Relaxed structures from a DFT study of the ligand transfer O* + BF3 → O-BF2* + F*, which hands F to a top Mo atom (originally bonded to 6 O) on bare α-MoO3(010)

They can include metastable forms and reference structures, such as a clean host or a free molecule. Learned potentials proposed many of the starting structures, and made any amorphous part.

A slab (BF3Mo18O54), relaxed in r2SCAN+rVV10 with the first 27 atoms held:
76
Lattice="11.0355 0 0 0 11.7096 0 0 0 22.5" pbc="T T F"
O 2.753 3.767 6
O 6.432 3.767 6
O 10.111 3.767 6
O 2.753 7.671 6
O 6.432 7.671 6
O 10.111 7.671 6
O 2.753 11.574 6
O 6.432 11.574 6
O 10.111 11.574 6
Mo 2.754 3.602 7.657
Mo 6.432 3.602 7.657
Mo 10.111 3.602 7.657
Mo 2.754 7.505 7.657
Mo 6.432 7.505 7.657
Mo 10.111 7.505 7.657
Mo 2.754 11.409 7.657
Mo 6.432 11.409 7.657
Mo 10.111 11.409 7.657
O 2.754 1.868 7.876
O 6.432 1.868 7.876
O 10.111 1.868 7.876
O 2.754 5.771 7.876
O 6.432 5.771 7.876
O 10.111 5.771 7.876
O 2.754 9.674 7.876
O 6.432 9.674 7.876
O 10.111 9.674 7.876
O 0.915 3.895 8.178
O 4.593 3.895 8.179
O 8.271 3.896 8.177
O 0.912 7.802 8.184
O 4.593 7.799 8.175
O 8.274 7.801 8.185
O 0.912 11.699 8.195
O 4.591 11.701 8.177
O 8.275 11.697 8.181
O 2.754 3.889 10.04
O 6.431 3.886 10.042
O 10.112 3.887 10.038
O 2.758 7.792 10.029
O 6.431 7.795 10.033
O 2.752 11.697 10.039
O 6.428 11.699 10.038
O 10.111 7.798 10.066
O 10.113 11.695 10.082
O 0.917 2.013 10.293
O 4.59 2.015 10.308
O 8.275 2.014 10.284
O 0.914 5.917 10.292
O 4.594 5.918 10.306
O 8.272 5.915 10.305
O 4.592 9.824 10.307
O 8.266 9.828 10.344
O 0.923 9.822 10.351
Mo 0.917 0.285 10.562
Mo 4.592 0.281 10.562
Mo 8.262 0.286 10.576
Mo 0.914 4.186 10.553
Mo 4.593 4.185 10.561
Mo 8.272 4.181 10.557
Mo 0.922 8.081 10.569
Mo 4.594 8.089 10.556
Mo 8.269 8.088 10.571
O 4.591 0.135 12.221
O 0.946 0.169 12.233
O 8.205 0.191 12.236
O 0.913 4.04 12.213
O 4.592 4.04 12.22
O 8.274 4.03 12.216
O 0.97 7.884 12.22
O 4.593 7.939 12.215
O 8.226 7.908 12.225
F 10.16 9.939 12.934
B 10.791 10.515 13.946
F 0.855 9.978 14.411
F 10.257 11.562 14.524

A slab (BF3Mo18O54), relaxed in r2SCAN+rVV10 with the first 27 atoms held:
76
Lattice="11.0355 0 0 0 11.7096 0 0 0 22.5" pbc="T T F"
O 2.753 3.767 6
O 6.432 3.767 6
O 10.111 3.767 6
O 2.753 7.671 6
O 6.432 7.671 6
O 10.111 7.671 6
O 2.753 11.574 6
O 6.432 11.574 6
O 10.111 11.574 6
Mo 2.754 3.602 7.657
Mo 6.432 3.602 7.657
Mo 10.111 3.602 7.657
Mo 2.754 7.505 7.657
Mo 6.432 7.505 7.657
Mo 10.111 7.505 7.657
Mo 2.754 11.409 7.657
Mo 6.432 11.409 7.657
Mo 10.111 11.409 7.657
O 2.754 1.868 7.876
O 6.432 1.868 7.876
O 10.111 1.868 7.876
O 2.754 5.771 7.876
O 6.432 5.771 7.876
O 10.111 5.771 7.876
O 2.754 9.674 7.876
O 6.432 9.674 7.876
O 10.111 9.674 7.876
O 0.914 3.895 8.178
O 4.593 3.897 8.177
O 8.271 3.895 8.179
O 0.916 7.802 8.184
O 4.591 7.801 8.184
O 8.271 7.799 8.175
O 0.916 11.698 8.194
O 4.59 11.697 8.18
O 8.273 11.701 8.175
O 2.752 3.887 10.037
O 6.433 3.886 10.042
O 10.11 3.888 10.04
O 6.433 7.794 10.032
O 10.106 7.793 10.027
O 6.435 11.699 10.033
O 10.113 11.697 10.043
O 2.753 7.798 10.063
O 2.752 11.694 10.072
O 0.913 2.013 10.29
O 4.589 2.015 10.283
O 8.273 2.013 10.309
O 0.914 5.916 10.29
O 4.592 5.914 10.303
O 8.27 5.918 10.306
O 4.598 9.826 10.342
O 8.272 9.825 10.307
O 0.906 9.822 10.351
Mo 0.913 0.285 10.559
Mo 4.603 0.286 10.57
Mo 8.272 0.279 10.563
Mo 0.914 4.186 10.553
Mo 4.593 4.181 10.557
Mo 8.271 4.184 10.561
Mo 0.907 8.081 10.566
Mo 4.596 8.087 10.569
Mo 8.27 8.089 10.556
O 8.269 0.134 12.222
O 0.894 0.17 12.231
O 4.656 0.188 12.23
O 0.916 4.04 12.212
O 4.59 4.031 12.216
O 8.272 4.039 12.22
O 0.86 7.881 12.218
O 4.637 7.906 12.223
O 8.272 7.94 12.214
F 2.706 9.932 12.929
B 2.077 10.505 13.944
F 0.972 9.972 14.402
F 2.617 11.542 14.532

A slab (BF3Mo18O54), relaxed in r2SCAN+rVV10 with the first 27 atoms held:
76
Lattice="11.0355 0 0 0 11.7096 0 0 0 22.5" pbc="T T F"
O 2.753 3.767 6
O 6.432 3.767 6
O 10.111 3.767 6
O 2.753 7.671 6
O 6.432 7.671 6
O 10.111 7.671 6
O 2.753 11.574 6
O 6.432 11.574 6
O 10.111 11.574 6
Mo 2.754 3.602 7.657
Mo 6.432 3.602 7.657
Mo 10.111 3.602 7.657
Mo 2.754 7.505 7.657
Mo 6.432 7.505 7.657
Mo 10.111 7.505 7.657
Mo 2.754 11.409 7.657
Mo 6.432 11.409 7.657
Mo 10.111 11.409 7.657
O 2.754 1.868 7.876
O 6.432 1.868 7.876
O 10.111 1.868 7.876
O 2.754 5.771 7.876
O 6.432 5.771 7.876
O 10.111 5.771 7.876
O 2.754 9.674 7.876
O 6.432 9.674 7.876
O 10.111 9.674 7.876
O 0.922 11.676 8.057
O 4.61 0.037 8.231
O 8.257 0.005 8.171
O 0.914 3.877 8.208
O 4.593 3.887 8.199
O 8.27 3.891 8.186
O 0.915 7.812 8.205
O 4.587 7.795 8.183
O 8.271 7.789 8.179
O 6.418 11.693 9.902
O 2.753 3.868 10.031
O 10.124 7.825 10.04
O 2.874 11.69 9.959
O 10.036 11.675 10.038
O 10.121 3.844 10.067
O 6.417 3.941 10.058
O 6.425 7.745 10.053
O 2.72 7.886 10.066
O 8.221 2.037 10.344
O 0.919 5.912 10.331
O 8.313 5.908 10.299
O 4.529 5.957 10.293
O 4.651 9.813 10.288
O 8.224 9.795 10.277
Mo 4.538 0.275 10.399
O 4.621 2 10.371
Mo 8.205 0.29 10.514
O 0.994 1.872 10.524
Mo 4.576 4.227 10.546
Mo 0.916 4.193 10.569
Mo 8.276 4.177 10.58
Mo 4.592 8.092 10.57
Mo 8.264 8.075 10.558
Mo 0.895 8.182 10.592
O 0.825 9.945 10.564
Mo 0.575 0.325 11.194
O 4.798 0.006 12.211
O 7.997 0.044 12.157
O 0.935 4.045 12.231
O 4.544 4.078 12.205
O 8.271 4.065 12.24
O 0.883 7.865 12.225
O 4.589 7.969 12.232
O 8.279 7.95 12.221
F 1.971 11.487 12.308
O 10.629 0.711 12.481
F 5.939 1.778 13.194
B 5.469 0.552 13.279
F 5.593 11.575 14.382

A slab (BF3Mo18O54), relaxed in r2SCAN+rVV10 with the first 27 atoms held:
76
Lattice="11.0355 0 0 0 11.7096 0 0 0 22.5" pbc="T T F"
O 2.753 3.767 6
O 6.432 3.767 6
O 10.111 3.767 6
O 2.753 7.671 6
O 6.432 7.671 6
O 10.111 7.671 6
O 2.753 11.574 6
O 6.432 11.574 6
O 10.111 11.574 6
Mo 2.754 3.602 7.657
Mo 6.432 3.602 7.657
Mo 10.111 3.602 7.657
Mo 2.754 7.505 7.657
Mo 6.432 7.505 7.657
Mo 10.111 7.505 7.657
Mo 2.754 11.409 7.657
Mo 6.432 11.409 7.657
Mo 10.111 11.409 7.657
O 2.754 1.868 7.876
O 6.432 1.868 7.876
O 10.111 1.868 7.876
O 2.754 5.771 7.876
O 6.432 5.771 7.876
O 10.111 5.771 7.876
O 2.754 9.674 7.876
O 6.432 9.674 7.876
O 10.111 9.674 7.876
O 0.921 11.676 8.059
O 4.611 0.025 8.228
O 8.256 0.001 8.175
O 0.915 3.877 8.208
O 4.593 3.894 8.191
O 8.272 3.894 8.182
O 0.915 7.81 8.205
O 4.588 7.796 8.189
O 8.271 7.791 8.18
O 6.402 11.683 9.935
O 2.75 3.868 10.036
O 6.427 3.945 10.039
O 10.122 7.826 10.037
O 2.87 11.705 9.955
O 10.042 11.684 10.044
O 10.125 3.839 10.063
O 6.427 7.75 10.052
O 2.722 7.874 10.061
O 4.632 2.02 10.301
O 8.218 2.037 10.32
O 0.916 5.915 10.331
O 4.533 5.94 10.3
O 8.32 5.911 10.298
O 4.639 9.813 10.337
O 8.229 9.802 10.294
Mo 4.532 0.295 10.409
Mo 8.201 0.294 10.523
O 1.002 1.861 10.538
Mo 4.584 4.208 10.54
O 0.833 9.937 10.531
Mo 0.918 4.195 10.569
Mo 8.28 4.179 10.568
Mo 4.592 8.084 10.574
Mo 8.264 8.079 10.559
Mo 0.898 8.172 10.583
Mo 0.585 0.299 11.172
O 4.608 0.106 12.224
O 8.055 0.088 12.172
O 0.931 4.047 12.231
O 4.588 4.03 12.197
O 8.263 4.054 12.229
O 0.886 7.875 12.22
O 4.593 7.916 12.231
O 8.28 7.941 12.22
F 1.981 11.405 12.314
O 10.678 0.665 12.492
B 4 11.534 13.434
F 3.958 10.297 13.859
F 3.619 0.82 14.193

A slab (BF3Mo18O54), relaxed in r2SCAN+rVV10 with the first 27 atoms held:
76
Lattice="11.0355 0 0 0 11.7096 0 0 0 22.5" pbc="T T F"
O 2.753 3.767 6
O 6.432 3.767 6
O 10.111 3.767 6
O 2.753 7.671 6
O 6.432 7.671 6
O 10.111 7.671 6
O 2.753 11.574 6
O 6.432 11.574 6
O 10.111 11.574 6
Mo 2.754 3.602 7.657
Mo 6.432 3.602 7.657
Mo 10.111 3.602 7.657
Mo 2.754 7.505 7.657
Mo 6.432 7.505 7.657
Mo 10.111 7.505 7.657
Mo 2.754 11.409 7.657
Mo 6.432 11.409 7.657
Mo 10.111 11.409 7.657
O 2.754 1.868 7.876
O 6.432 1.868 7.876
O 10.111 1.868 7.876
O 2.754 5.771 7.876
O 6.432 5.771 7.876
O 10.111 5.771 7.876
O 2.754 9.674 7.876
O 6.432 9.674 7.876
O 10.111 9.674 7.876
O 0.921 11.676 8.059
O 4.611 0.025 8.228
O 8.256 0.001 8.175
O 0.915 3.878 8.208
O 4.592 3.894 8.192
O 8.273 3.894 8.182
O 0.915 7.81 8.205
O 4.587 7.795 8.189
O 8.271 7.791 8.18
O 6.402 11.684 9.934
O 2.75 3.868 10.038
O 6.427 3.945 10.038
O 10.123 7.827 10.04
O 2.871 11.705 9.955
O 10.042 11.684 10.044
O 10.126 3.839 10.066
O 6.427 7.749 10.05
O 2.722 7.875 10.065
O 4.632 2.02 10.301
O 8.218 2.038 10.321
O 0.916 5.915 10.332
O 4.532 5.94 10.3
O 8.32 5.911 10.298
O 4.64 9.812 10.337
O 8.228 9.802 10.294
Mo 4.533 0.295 10.409
Mo 8.201 0.294 10.523
O 1.002 1.859 10.541
Mo 4.584 4.208 10.54
O 0.832 9.938 10.535
Mo 0.918 4.195 10.572
Mo 8.28 4.179 10.569
Mo 4.593 8.083 10.575
Mo 8.264 8.078 10.559
Mo 0.898 8.173 10.587
Mo 0.584 0.298 11.175
O 4.61 0.106 12.224
O 8.054 0.088 12.171
O 0.931 4.044 12.233
O 4.59 4.03 12.198
O 8.26 4.055 12.229
O 0.886 7.877 12.224
O 4.598 7.916 12.231
O 8.276 7.941 12.221
F 1.982 11.408 12.316
O 10.676 0.663 12.494
B 4.003 11.533 13.434
F 3.959 10.296 13.858
F 3.625 0.818 14.195

A slab (BF3Mo18O54), relaxed in r2SCAN+rVV10 with the first 27 atoms held:
76
Lattice="11.0355 0 0 0 11.7096 0 0 0 22.5" pbc="T T F"
O 2.753 3.767 6
O 6.432 3.767 6
O 10.111 3.767 6
O 2.753 7.671 6
O 6.432 7.671 6
O 10.111 7.671 6
O 2.753 11.574 6
O 6.432 11.574 6
O 10.111 11.574 6
Mo 2.754 3.602 7.657
Mo 6.432 3.602 7.657
Mo 10.111 3.602 7.657
Mo 2.754 7.505 7.657
Mo 6.432 7.505 7.657
Mo 10.111 7.505 7.657
Mo 2.754 11.409 7.657
Mo 6.432 11.409 7.657
Mo 10.111 11.409 7.657
O 2.754 1.868 7.876
O 6.432 1.868 7.876
O 10.111 1.868 7.876
O 2.754 5.771 7.876
O 6.432 5.771 7.876
O 10.111 5.771 7.876
O 2.754 9.674 7.876
O 6.432 9.674 7.876
O 10.111 9.674 7.876
O 0.92 0.002 8.238
O 0.912 3.9 8.202
O 4.589 3.893 8.182
O 8.27 3.897 8.175
O 0.914 7.797 8.186
O 4.591 7.795 8.182
O 8.273 7.794 8.181
O 4.595 11.704 8.158
O 8.274 11.707 8.157
O 6.447 0 9.992
O 2.729 3.856 10.024
O 10.111 3.915 10.027
O 2.744 7.815 10.04
O 6.427 7.769 10.047
O 10.123 7.818 10.046
O 2.783 11.647 9.96
O 10.097 11.706 9.952
O 6.42 3.902 10.056
O 0.772 1.908 10.222
O 4.581 2.012 10.322
O 8.272 2.042 10.294
O 4.551 5.906 10.302
O 8.276 5.919 10.312
O 4.608 9.813 10.306
O 8.247 9.813 10.284
O 0.93 9.88 10.273
O 0.922 5.956 10.382
Mo 8.334 0.297 10.502
Mo 0.908 4.22 10.524
Mo 1.014 0.271 10.642
Mo 4.643 0.276 10.561
Mo 4.579 4.173 10.563
Mo 8.267 4.183 10.568
Mo 0.918 8.141 10.552
Mo 4.597 8.082 10.56
Mo 8.27 8.089 10.561
F 2.15 0.88 12.042
O 4.749 0.097 12.21
O 8.37 0.119 12.167
O 0.928 3.956 12.168
O 4.568 4.041 12.222
O 8.276 4.043 12.227
O 4.588 7.933 12.219
O 0.922 8.034 12.213
O 8.275 7.96 12.222
O 0.101 11.461 12.207
B 10.673 0.417 13.308
F 10.513 1.727 13.274
F 10.41 11.458 14.402
